Relaxed structures: F-43m GaAs(110) on I41/a BaMoO4(001)

4 cells of GaAs(110) on 3 of BaMoO4(001), with [1-10] along [110]; the film is strained by +4.9% and −1.1% in the plane and −1.4% along its normal. The learned potential PET-MAD placed the film on the substrate, for up to three pairs of terminations. DFT then relaxed up to 6 Å on each side of the interface, with the rest of the substrate held and the rest of the film rigid, and the same atoms of each slab alone.

The interface (48 As, 18 Ba, 48 Ga, 18 Mo and 72 O atoms), relaxed in r2SCAN+rVV10:
204
Lattice="5.5882 5.5882 0 -11.1764 5.5882 0 0 0 56" pbc="T T F"
O -1.234 2.029 7.28
O -4.369 3.564 7.279
O 1.219 3.564 7.279
O -6.822 7.617 7.28
O -1.234 7.617 7.28
O -4.369 9.152 7.279
Ba -8.383 5.587 8.216
Ba -2.795 5.587 8.216
Ba 2.793 5.587 8.216
Mo -0.004 2.792 8.271
Mo -5.592 8.38 8.271
Mo -0.004 8.38 8.271
O 0.779 1.482 9.21
O -6.371 4.098 9.218
O -0.783 4.098 9.218
O -4.809 7.07 9.21
O 0.779 7.07 9.21
O -6.371 9.687 9.218
O -2.094 1.492 10.381
O -3.495 4.094 10.381
O 2.093 4.094 10.381
O -7.682 7.08 10.381
O -2.094 7.08 10.381
O -3.496 9.682 10.381
Ba -0.001 0.001 11.361
Mo -2.794 2.794 11.364
Mo 2.795 2.794 11.364
Ba -5.589 5.589 11.361
Ba -0.001 5.589 11.361
Mo -2.794 8.382 11.364
O -4.093 2.102 12.354
O 1.496 2.102 12.354
O -1.495 3.486 12.354
O -4.093 7.69 12.354
O -7.084 9.074 12.354
O -1.495 9.074 12.354
O -9.681 4.896 13.525
O -4.093 4.896 13.525
O 1.495 4.896 13.525
O -7.084 6.28 13.525
O -1.495 6.28 13.525
O 4.093 6.28 13.525
Ba -5.588 2.794 14.518
Ba 0 2.794 14.518
Mo -8.382 5.588 14.518
Mo -2.794 5.588 14.518
Mo 2.794 5.588 14.518
Ba -5.588 8.382 14.518
O -7.69 4.29 15.51
O -2.102 4.29 15.51
O 3.486 4.29 15.51
O -9.074 6.887 15.51
O -3.486 6.887 15.51
O 2.102 6.887 15.51
O -0.692 1.299 16.682
O -4.896 4.29 16.682
O 0.692 4.29 16.682
O -6.28 6.887 16.682
O -0.692 6.887 16.682
O -4.896 9.878 16.682
Mo 0 0 17.674
Ba -2.794 2.794 17.674
Ba 2.794 2.794 17.674
Mo -5.588 5.588 17.674
Mo 0 5.588 17.674
Ba -2.794 8.382 17.674
O -6.887 4.896 18.667
O -1.299 4.896 18.667
O 4.29 4.896 18.667
O -9.878 6.28 18.667
O -4.29 6.28 18.667
O 1.299 6.28 18.667
O -1.299 2.102 19.838
O -4.29 3.486 19.838
O 1.299 3.486 19.838
O -6.887 7.69 19.838
O -1.299 7.69 19.838
O -4.29 9.074 19.838
Mo -5.592 2.806 20.811
Mo 0.005 2.783 20.835
Ba -2.765 5.603 20.764
Mo -5.591 8.38 20.834
Ba -8.429 5.603 20.885
Ba 2.8 5.592 20.878
O 0.681 7.045 21.73
O -6.394 4.096 21.752
O -0.651 4.096 21.805
O -4.939 7.078 21.841
O -6.268 9.677 21.84
O 0.66 1.472 21.853
O -3.598 3.954 22.538
O -2.024 7.2 22.812
O -2.187 1.444 23.164
O 1.97 3.945 23.21
O -3.622 9.518 23.3
O -7.656 7.181 23.396
Mo -2.882 2.972 23.856
Ba -5.583 5.263 23.894
Ba 0.062 5.823 23.957
Ba 5.471 5.555 24.12
Mo -2.803 8.147 24.066
Mo 2.658 2.796 24.348
O -1.779 4.115 24.6
O -4.373 2.712 24.757
O -3.751 6.881 24.947
O -1.44 8.72 25.066
O 1.327 1.98 25.262
O 3.68 3.847 25.4
As -2.014 1.764 26.605
As -6.596 6.275 26.759
As 0.694 4.763 26.882
As -3.892 9.263 26.856
Ga 0.294 2.408 27.046
Ga -4.234 6.871 27.012
Ga -7.08 3.89 27.072
Ga 3.07 5.024 27.122
Ga -3.158 2.939 28.541
As -2.882 5.441 28.591
As -0.061 8.236 28.661
Ga -0.435 5.808 28.752
As -9.819 6.855 28.909
Ga -7.397 7.134 28.89
As -7.027 9.548 28.973
Ga -4.653 10.049 28.976
As -2.213 1.988 30.689
Ga -6.659 3.662 30.725
Ga -3.874 6.432 30.696
Ga 0.232 2.342 30.794
As 0.577 4.778 30.765
Ga 3.015 5.129 30.8
As -6.315 6.093 30.801
As -3.516 8.888 30.794
Ga -3.219 2.995 32.728
As -2.867 5.437 32.727
Ga -0.425 5.789 32.728
As -9.852 6.834 32.727
Ga -7.41 7.186 32.728
As -0.073 8.231 32.727
As -7.058 9.628 32.727
Ga -4.616 9.98 32.728
As -2.168 1.945 34.696
Ga 0.274 2.296 34.696
Ga -6.711 3.693 34.696
As 0.626 4.739 34.696
Ga 3.068 5.09 34.696
As -6.359 6.136 34.696
Ga -3.917 6.487 34.696
As -3.565 8.93 34.696
Ga -3.219 2.995 36.665
As -2.867 5.437 36.665
Ga -0.425 5.789 36.665
As -9.852 6.834 36.665
Ga -7.41 7.186 36.665
As -0.073 8.231 36.665
As -7.058 9.628 36.665
Ga -4.616 9.98 36.665
As -2.168 1.945 38.634
Ga 0.274 2.296 38.634
Ga -6.711 3.693 38.634
As 0.626 4.739 38.634
Ga 3.068 5.09 38.634
As -6.359 6.136 38.634
Ga -3.917 6.487 38.634
As -3.565 8.93 38.634
Ga -3.219 2.995 40.602
As -2.867 5.437 40.602
Ga -0.425 5.789 40.602
As -9.852 6.834 40.602
Ga -7.41 7.186 40.602
As -0.073 8.231 40.602
As -7.058 9.628 40.602
Ga -4.616 9.98 40.602
As -2.168 1.945 42.571
Ga 0.274 2.296 42.571
Ga -6.711 3.693 42.571
As 0.626 4.739 42.571
Ga 3.068 5.09 42.571
As -6.359 6.136 42.571
Ga -3.917 6.487 42.571
As -3.565 8.93 42.571
Ga -3.227 3.001 44.526
Ga -0.433 5.795 44.526
Ga -7.418 7.192 44.526
Ga -4.624 9.986 44.526
As -2.883 5.451 44.55
As -9.869 6.848 44.55
As -0.089 8.245 44.55
As -7.075 9.642 44.55
As -2.16 1.929 46.499
As 0.634 4.723 46.499
As -6.351 6.12 46.499
As -3.557 8.915 46.499
Ga 0.281 2.284 46.585
Ga -6.704 3.681 46.585
Ga 3.075 5.078 46.585
Ga -3.91 6.475 46.585
Ga -3.513 3.274 48.004
Ga -0.719 6.068 48.004
Ga -7.704 7.465 48.004
Ga -4.91 10.259 48.004
As 1.213 1.343 48.677
As 4.007 4.137 48.677
As -2.978 5.534 48.677
As -0.184 8.328 48.677

The strained slab of F-43m GaAs(110) alone (48 As and 48 Ga atoms), relaxed in r2SCAN+rVV10:
96
Lattice="5.5882 5.5882 0 -11.1764 5.5882 0 0 0 35.84" pbc="T T F"
As -2.267 2.041 6.892
As 0.527 4.836 6.892
As -6.458 6.233 6.892
As -3.665 9.026 6.892
Ga -0.009 2.576 7.566
Ga -6.994 3.974 7.566
Ga 2.786 5.37 7.565
Ga -4.199 6.767 7.564
Ga -3.199 2.984 8.984
Ga -0.405 5.778 8.984
Ga -7.39 7.175 8.984
Ga -4.596 9.969 8.984
As -2.846 5.424 9.071
As -9.831 6.821 9.071
As -0.052 8.218 9.071
As -7.037 9.615 9.071
As -2.172 1.96 11.019
Ga 0.278 2.304 11.044
Ga -6.707 3.701 11.044
As 0.622 4.754 11.019
Ga 3.072 5.098 11.044
As -6.363 6.151 11.019
Ga -3.913 6.495 11.044
As -3.569 8.945 11.019
Ga -3.207 2.996 12.998
As -2.855 5.439 12.998
Ga -0.413 5.79 12.998
As -9.84 6.836 12.998
Ga -7.398 7.187 12.998
As -0.061 8.233 12.998
As -7.046 9.63 12.998
Ga -4.604 9.982 12.998
As -2.156 1.946 14.967
Ga 0.286 2.298 14.967
Ga -6.699 3.695 14.967
As 0.638 4.74 14.967
Ga 3.08 5.092 14.967
As -6.347 6.137 14.967
Ga -3.905 6.489 14.967
As -3.553 8.931 14.967
Ga -3.207 2.996 16.936
As -2.855 5.439 16.936
Ga -0.413 5.79 16.936
As -9.84 6.836 16.936
Ga -7.398 7.187 16.936
As -0.061 8.233 16.936
As -7.046 9.63 16.936
Ga -4.604 9.982 16.936
As -2.156 1.946 18.904
Ga 0.286 2.298 18.905
Ga -6.699 3.695 18.905
As 0.638 4.74 18.904
Ga 3.08 5.092 18.905
As -6.347 6.137 18.904
Ga -3.905 6.489 18.905
As -3.553 8.931 18.904
Ga -3.207 2.996 20.873
As -2.855 5.439 20.873
Ga -0.413 5.79 20.873
As -9.84 6.836 20.873
Ga -7.398 7.187 20.873
As -0.061 8.233 20.873
As -7.046 9.63 20.873
Ga -4.604 9.982 20.873
As -2.156 1.946 22.842
Ga 0.286 2.298 22.842
Ga -6.699 3.695 22.842
As 0.638 4.74 22.842
Ga 3.08 5.092 22.842
As -6.347 6.137 22.842
Ga -3.905 6.489 22.842
As -3.553 8.931 22.842
Ga -3.215 3.002 24.797
As -2.872 5.452 24.821
Ga -0.421 5.797 24.797
As -9.857 6.85 24.821
Ga -7.406 7.194 24.797
As -0.077 8.247 24.821
As -7.063 9.644 24.821
Ga -4.612 9.988 24.797
As -2.148 1.931 26.77
As 0.646 4.725 26.77
As -6.339 6.122 26.77
As -3.545 8.916 26.77
Ga 0.293 2.286 26.856
Ga -6.693 3.683 26.856
Ga 3.087 5.08 26.856
Ga -3.898 6.477 26.856
Ga -3.501 3.276 28.275
Ga -0.707 6.07 28.275
Ga -7.692 7.467 28.275
Ga -4.898 10.261 28.275
As 1.225 1.344 28.948
As 4.019 4.138 28.948
As -2.966 5.535 28.948
As -0.172 8.329 28.948
